Relaxed structures: Pm-3m NbRh3(100) on I4/mcm CuAl2(101)

6 cells of NbRh3(100) on 4 of CuAl2(101), with [010] along [10-1]; the film is strained by +3.5% and −0.6% in the plane and −1.2% along its normal. The learned potential PET-MAD placed the film on the substrate, for up to three pairs of terminations. DFT then relaxed up to 6 Å on each side of the interface, with the rest of the substrate held and the rest of the film rigid, and the same atoms of each slab alone.

The interface (56 Al, 28 Cu, 18 Nb and 54 Rh atoms), relaxed in r2SCAN+rVV10:
156
Lattice="6.0455 4.721 0 -7.3734 9.442 0 0 0 35.84" pbc="T T F"
Al -2.728 3.752 6.515
Al 2.138 3.752 6.515
Al -6.415 8.473 6.515
Al -1.549 8.473 6.515
Cu -1.914 6.087 6.71
Cu 2.953 6.087 6.71
Cu -5.6 10.808 6.71
Cu -0.734 10.808 6.71
Al -0.638 1.976 7.087
Al -4.325 6.697 7.087
Al 0.542 6.697 7.087
Al -3.145 11.418 7.087
Al -0.714 4.458 8.275
Al 4.152 4.459 8.275
Al -4.4 9.18 8.275
Al 0.466 9.18 8.275
Cu -3.172 5.085 8.631
Cu 1.694 5.085 8.631
Cu -6.858 9.806 8.631
Cu -1.992 9.806 8.631
Al 1.701 2.562 8.989
Al -1.986 7.283 8.989
Al 2.88 7.283 8.989
Al -0.806 12.004 8.989
Al -0.789 1.953 10.142
Al -4.475 6.674 10.142
Al 0.391 6.674 10.142
Al -3.296 11.395 10.142
Cu 0.468 4.157 10.505
Cu -3.219 8.878 10.505
Cu 1.647 8.878 10.505
Cu -2.039 13.599 10.505
Al -1.961 4.833 10.829
Al 2.905 4.833 10.829
Al -5.648 9.554 10.829
Al -0.782 9.554 10.829
Al 1.695 2.533 12.015
Al -1.992 7.254 12.015
Al 2.874 7.254 12.015
Al -0.813 11.975 12.015
Cu -0.738 3.224 12.354
Cu 4.128 3.224 12.354
Cu -4.425 7.944 12.354
Cu 0.441 7.945 12.354
Al 0.521 5.417 12.695
Al 5.388 5.417 12.695
Al -3.165 10.138 12.695
Al 1.701 10.138 12.695
Al -0.836 9.548 13.764
Al 2.89 4.843 13.936
Al -5.677 9.563 13.897
Al -1.979 4.772 14.091
Cu 0.406 11.756 14.094
Cu 2.932 2.296 14.236
Cu -0.734 6.958 14.231
Cu 4.157 6.99 14.406
Al -3.128 7.75 14.488
Al 0.502 2.887 14.578
Al 1.737 7.545 14.584
Al -2.004 12.496 14.566
Al 1.654 10.192 15.486
Al -3.104 10.123 15.69
Al 0.384 5.362 15.818
Al 5.434 5.357 15.924
Cu -0.774 10.79 15.903
Al -5.323 8.042 16.246
Al -0.37 8.403 16.177
Cu -5.525 10.588 16.227
Al 2.509 3.529 16.331
Cu -2.072 6.299 16.252
Cu 2.939 6.032 16.398
Cu -2.862 3.864 16.532
Cu -6.683 8.954 18.003
Cu 1.343 4.859 18.072
Al -4.092 5.613 18.221
Al 1.487 7.451 18.233
Cu -1.158 7.819 18.238
Al 1.02 2.094 18.34
Al -1.731 2.428 18.306
Al 4.094 4.462 18.326
Al -1.256 5.232 18.302
Al -3.778 8.37 18.349
Al -0.867 10.695 18.281
Al -3.638 11.115 18.297
Rh -2.941 4.019 19.789
Rh -5.372 7.178 19.832
Rh -2.057 12.312 19.848
Rh -0.468 0.89 19.937
Rh 2.55 3.263 19.908
Rh -0.175 3.641 19.882
Rh 2.815 5.985 19.948
Rh -2.635 6.752 19.946
Rh 0.387 9.133 19.868
Rh -2.355 9.545 19.908
Rh -5.121 9.929 19.942
Rh 0.122 6.367 20.018
Nb -1.692 2.458 21.738
Nb -4.187 5.611 21.727
Nb -3.587 11.124 21.709
Rh 1.049 2.071 21.805
Rh 4.071 4.415 21.8
Nb 1.317 4.799 21.794
Rh -1.443 5.176 21.793
Rh 1.634 7.599 21.794
Nb -1.12 7.963 21.765
Rh -3.876 8.351 21.791
Nb -6.613 8.726 21.77
Rh -0.843 10.727 21.77
Rh -0.468 0.882 23.691
Rh 2.558 3.238 23.705
Rh -0.189 3.632 23.708
Rh -2.928 4.028 23.711
Rh 2.841 5.997 23.703
Rh 0.094 6.389 23.688
Rh -2.644 6.78 23.692
Rh -5.38 7.173 23.694
Rh 0.379 9.148 23.697
Rh -2.361 9.539 23.692
Rh -5.1 9.928 23.698
Rh -2.074 12.288 23.698
Nb -1.698 2.457 25.548
Nb 1.325 4.818 25.548
Nb -4.155 5.605 25.548
Nb -1.133 7.965 25.548
Nb -6.613 8.752 25.548
Nb -3.59 11.112 25.548
Rh 1.045 2.058 25.593
Rh 4.068 4.418 25.593
Rh -1.413 5.205 25.593
Rh 1.61 7.566 25.593
Rh -3.871 8.352 25.593
Rh -0.848 10.713 25.593
Rh -0.47 0.879 27.524
Rh 2.553 3.24 27.524
Rh -0.186 3.634 27.52
Rh -2.928 4.026 27.524
Rh 2.837 5.994 27.52
Rh 0.095 6.387 27.524
Rh -2.643 6.781 27.52
Rh -5.386 7.174 27.524
Rh 0.379 9.142 27.52
Rh -2.363 9.534 27.524
Rh -5.101 9.929 27.52
Rh -2.078 12.289 27.52
Nb -1.694 2.458 29.282
Nb 1.329 4.818 29.282
Nb -4.152 5.605 29.282
Nb -1.129 7.966 29.282
Nb -6.61 8.752 29.282
Nb -3.587 11.113 29.282
Rh 1.043 2.058 29.362
Rh 4.066 4.419 29.362
Rh -1.414 5.206 29.362
Rh 1.608 7.566 29.362
Rh -3.872 8.353 29.362
Rh -0.849 10.714 29.362

The strained slab of Pm-3m NbRh3(100) alone (18 Nb and 54 Rh atoms), relaxed in r2SCAN+rVV10:
72
Lattice="6.0455 4.721 0 -7.3734 9.442 0 0 0 22.4" pbc="T T F"
Rh -0.479 0.878 6.488
Rh 2.544 3.239 6.488
Rh -0.196 3.632 6.506
Rh -2.937 4.026 6.488
Rh 2.826 5.993 6.506
Rh 0.086 6.386 6.488
Rh -2.654 6.78 6.506
Rh -5.395 7.173 6.488
Rh 0.369 9.14 6.506
Rh -2.372 9.534 6.488
Rh -5.112 9.927 6.506
Rh -2.089 12.287 6.506
Nb -1.708 2.453 8.208
Nb 1.315 4.813 8.208
Nb -4.166 5.6 8.208
Nb -1.143 7.96 8.208
Nb -6.624 8.747 8.208
Nb -3.601 11.108 8.208
Rh 1.032 2.059 8.31
Rh 4.055 4.42 8.31
Rh -1.425 5.206 8.31
Rh 1.597 7.567 8.31
Rh -3.883 8.354 8.31
Rh -0.861 10.714 8.31
Rh -0.479 0.879 10.216
Rh 2.544 3.239 10.216
Rh -0.196 3.632 10.219
Rh -2.937 4.026 10.216
Rh 2.827 5.993 10.219
Rh 0.086 6.386 10.216
Rh -2.654 6.779 10.219
Rh -5.395 7.173 10.216
Rh 0.369 9.14 10.219
Rh -2.372 9.534 10.216
Rh -5.112 9.927 10.219
Rh -2.089 12.287 10.219
Rh 1.034 2.056 12.105
Nb -1.709 2.455 12.059
Rh 4.057 4.417 12.105
Nb 1.314 4.816 12.059
Rh -1.424 5.203 12.105
Nb -4.166 5.603 12.059
Rh 1.599 7.564 12.105
Nb -1.144 7.963 12.059
Rh -3.882 8.351 12.105
Nb -6.624 8.75 12.059
Rh -0.859 10.711 12.105
Nb -3.602 11.111 12.059
Rh -0.481 0.877 14.036
Rh 2.542 3.238 14.036
Rh -0.197 3.632 14.031
Rh -2.939 4.024 14.036
Rh 2.826 5.993 14.031
Rh 0.084 6.385 14.036
Rh -2.654 6.779 14.031
Rh -5.397 7.172 14.036
Rh 0.368 9.14 14.031
Rh -2.374 9.532 14.036
Rh -5.112 9.927 14.031
Rh -2.09 12.287 14.031
Nb -1.705 2.456 15.793
Nb 1.318 4.816 15.793
Nb -4.163 5.603 15.793
Nb -1.14 7.964 15.793
Nb -6.621 8.75 15.793
Nb -3.598 11.111 15.793
Rh 1.032 2.057 15.874
Rh 4.055 4.417 15.874
Rh -1.426 5.204 15.874
Rh 1.597 7.564 15.874
Rh -3.883 8.351 15.874
Rh -0.861 10.712 15.874

The interface (56 Al, 28 Cu, 18 Nb and 54 Rh atoms), relaxed in r2SCAN+rVV10:
156
Lattice="6.0455 4.721 0 -7.3734 9.442 0 0 0 36" pbc="T T F"
Al -2.728 3.752 6.501
Al 2.138 3.752 6.501
Al -6.415 8.473 6.501
Al -1.549 8.473 6.501
Cu -1.914 6.087 6.696
Cu 2.953 6.087 6.696
Cu -5.6 10.808 6.696
Cu -0.734 10.808 6.696
Al -0.638 1.976 7.073
Al -4.325 6.697 7.073
Al 0.542 6.697 7.073
Al -3.145 11.418 7.073
Al -0.714 4.458 8.261
Al 4.152 4.459 8.261
Al -4.4 9.18 8.261
Al 0.466 9.18 8.261
Cu -3.172 5.085 8.617
Cu 1.694 5.085 8.617
Cu -6.858 9.806 8.617
Cu -1.992 9.806 8.617
Al 1.701 2.562 8.976
Al -1.986 7.283 8.976
Al 2.88 7.283 8.976
Al -0.806 12.004 8.976
Al -0.789 1.953 10.128
Al -4.475 6.674 10.128
Al 0.391 6.674 10.128
Al -3.296 11.395 10.128
Cu 0.468 4.157 10.491
Cu -3.219 8.878 10.491
Cu 1.647 8.878 10.491
Cu -2.039 13.599 10.491
Al -1.961 4.833 10.815
Al 2.905 4.833 10.815
Al -5.648 9.554 10.815
Al -0.782 9.554 10.815
Al 1.695 2.533 12.001
Al -1.992 7.254 12.001
Al 2.874 7.254 12.001
Al -0.813 11.975 12.001
Cu -0.738 3.224 12.341
Cu 4.128 3.224 12.341
Cu -4.425 7.944 12.341
Cu 0.441 7.945 12.341
Al 0.521 5.417 12.68
Al 5.388 5.417 12.68
Al -3.165 10.138 12.68
Al 1.701 10.138 12.68
Al 2.868 4.774 13.819
Al -2 4.842 13.861
Al -5.691 9.514 13.918
Al -0.827 9.56 13.931
Cu 4.162 7.046 14.168
Cu -0.789 7.081 14.213
Cu -4.412 11.69 14.219
Cu 0.421 11.722 14.25
Al 1.676 7.78 14.533
Al 0.541 2.943 14.554
Al -3.215 7.712 14.621
Al -1.998 12.366 14.596
Al 0.472 5.434 15.499
Al 5.384 5.378 15.703
Al 1.698 10.131 15.804
Cu 2.937 6.103 15.866
Al -3.192 10.092 15.865
Cu 1.726 1.352 16.114
Cu -1.989 6.038 16.082
Cu -0.762 10.795 16.215
Al 3.226 3.439 16.419
Al -1.714 3.468 16.43
Al -0.799 8.245 16.5
Al -5.602 8.283 16.497
Cu 1.716 5.022 17.509
Al 1.694 7.501 17.582
Al 0.668 2.962 17.835
Al -3.2 7.471 17.874
Al -0.525 5.709 18.006
Cu 0.301 0.551 18.062
Cu -2.933 4.836 18.113
Al 3.907 5.748 18.058
Al -1.797 12.348 18.084
Cu -2.037 9.814 18.191
Al 0.567 9.966 18.222
Al -4.586 10.194 18.28
Rh 1.965 7.904 19.989
Rh 1.421 2.167 20.052
Nb -1.296 2.777 20.098
Rh 4.527 4.607 20.055
Nb 1.626 5.017 20.107
Nb -0.773 8.117 20.111
Rh -3.513 8.614 20.073
Rh -0.545 10.944 20.137
Rh -1.147 5.455 20.213
Nb -6.215 8.848 20.249
Nb -3.813 5.918 20.329
Nb -3.22 11.386 20.316
Rh 2.875 3.509 21.914
Rh 3.211 6.239 21.86
Rh 0.488 6.624 21.915
Rh -0.118 1.107 21.975
Rh 0.162 3.836 21.951
Rh -2.593 4.225 22.017
Rh -2.269 7.057 22.025
Rh -5.026 7.405 22.035
Rh 0.691 9.342 21.978
Rh -2.008 9.74 21.999
Rh -4.753 10.145 22.016
Rh -1.719 12.517 22.06
Rh 1.385 2.307 23.905
Nb -1.354 2.668 23.932
Rh 4.394 4.666 23.902
Nb 1.685 5.053 23.924
Rh -1.042 5.428 23.899
Rh 1.953 7.772 23.908
Rh -3.516 8.585 23.942
Rh -0.497 10.927 23.932
Nb -3.797 5.805 23.954
Nb -0.768 8.189 23.97
Nb -6.269 9.003 23.972
Nb -3.251 11.329 23.957
Rh -0.118 1.107 25.811
Rh 2.905 3.467 25.811
Rh 0.164 3.86 25.802
Rh -2.576 4.254 25.811
Rh 3.186 6.22 25.802
Rh 0.447 6.614 25.811
Rh -2.294 7.007 25.802
Rh -5.034 7.401 25.811
Rh 0.729 9.368 25.802
Rh -2.011 9.762 25.811
Rh -4.752 10.155 25.802
Rh -1.729 12.515 25.802
Rh 1.393 2.284 27.72
Rh 4.416 4.645 27.72
Rh -1.064 5.432 27.72
Rh 1.958 7.792 27.72
Rh -3.522 8.579 27.72
Rh -0.499 10.94 27.72
Nb -1.346 2.68 27.77
Nb 1.677 5.04 27.77
Nb -3.804 5.827 27.77
Nb -0.781 8.188 27.77
Nb -6.261 8.975 27.77
Nb -3.239 11.335 27.77
Rh -0.117 1.103 29.502
Rh 2.906 3.463 29.502
Rh 0.168 3.857 29.483
Rh -2.575 4.25 29.502
Rh 3.191 6.218 29.483
Rh 0.448 6.611 29.502
Rh -2.29 7.005 29.483
Rh -5.033 7.397 29.502
Rh 0.733 9.365 29.483
Rh -2.01 9.758 29.502
Rh -4.747 10.152 29.483
Rh -1.725 12.512 29.483

The strained slab of Pm-3m NbRh3(100) alone (18 Nb and 54 Rh atoms), relaxed in r2SCAN+rVV10:
72
Lattice="6.0455 4.721 0 -7.3734 9.442 0 0 0 22.4" pbc="T T F"
Rh 1.361 2.288 6.469
Rh 4.392 4.646 6.469
Rh -1.091 5.437 6.47
Rh 1.926 7.795 6.469
Rh -3.55 8.579 6.47
Rh -0.528 10.944 6.47
Nb -1.375 2.68 6.635
Nb 1.643 5.043 6.635
Nb -3.836 5.831 6.636
Nb -0.812 8.188 6.635
Nb -6.296 8.976 6.635
Nb -3.269 11.339 6.636
Rh -0.148 1.108 8.34
Rh 2.875 3.469 8.338
Rh -2.606 4.255 8.336
Rh 3.158 6.222 8.349
Rh 0.418 6.616 8.341
Rh -5.063 7.403 8.34
Rh -2.041 9.763 8.338
Rh -4.781 10.156 8.349
Rh 0.135 3.862 8.351
Rh -2.323 7.008 8.352
Rh 0.699 9.37 8.351
Rh -1.758 12.516 8.353
Rh 1.364 2.288 10.286
Nb -1.378 2.682 10.336
Rh 4.386 4.649 10.286
Nb 1.647 5.042 10.337
Rh -1.094 5.435 10.287
Nb -3.835 5.828 10.336
Rh 1.929 7.796 10.286
Nb -0.812 8.19 10.337
Rh -3.552 8.583 10.286
Nb -6.292 8.976 10.337
Rh -0.529 10.943 10.287
Nb -3.27 11.336 10.336
Rh -0.148 1.108 12.182
Rh 2.875 3.469 12.182
Rh 0.134 3.862 12.174
Rh -2.606 4.256 12.182
Rh 3.157 6.222 12.174
Rh 0.417 6.616 12.182
Rh -2.324 7.009 12.174
Rh -5.063 7.403 12.182
Rh 0.699 9.369 12.174
Rh -2.041 9.764 12.182
Rh -4.782 10.156 12.174
Rh -1.759 12.517 12.174
Rh 1.364 2.286 14.091
Nb -1.376 2.682 14.142
Rh 4.386 4.647 14.091
Nb 1.647 5.042 14.142
Rh -1.094 5.434 14.091
Nb -3.833 5.829 14.142
Rh 1.929 7.794 14.091
Nb -0.811 8.189 14.142
Rh -3.552 8.581 14.091
Nb -6.291 8.976 14.142
Rh -0.529 10.942 14.091
Nb -3.268 11.337 14.142
Rh -0.147 1.105 15.874
Rh 2.876 3.465 15.874
Rh 0.138 3.859 15.855
Rh -2.604 4.252 15.874
Rh 3.161 6.22 15.855
Rh 0.418 6.612 15.874
Rh -2.319 7.006 15.855
Rh -5.062 7.399 15.874
Rh 0.703 9.367 15.855
Rh -2.04 9.76 15.874
Rh -4.777 10.154 15.855
Rh -1.754 12.514 15.855
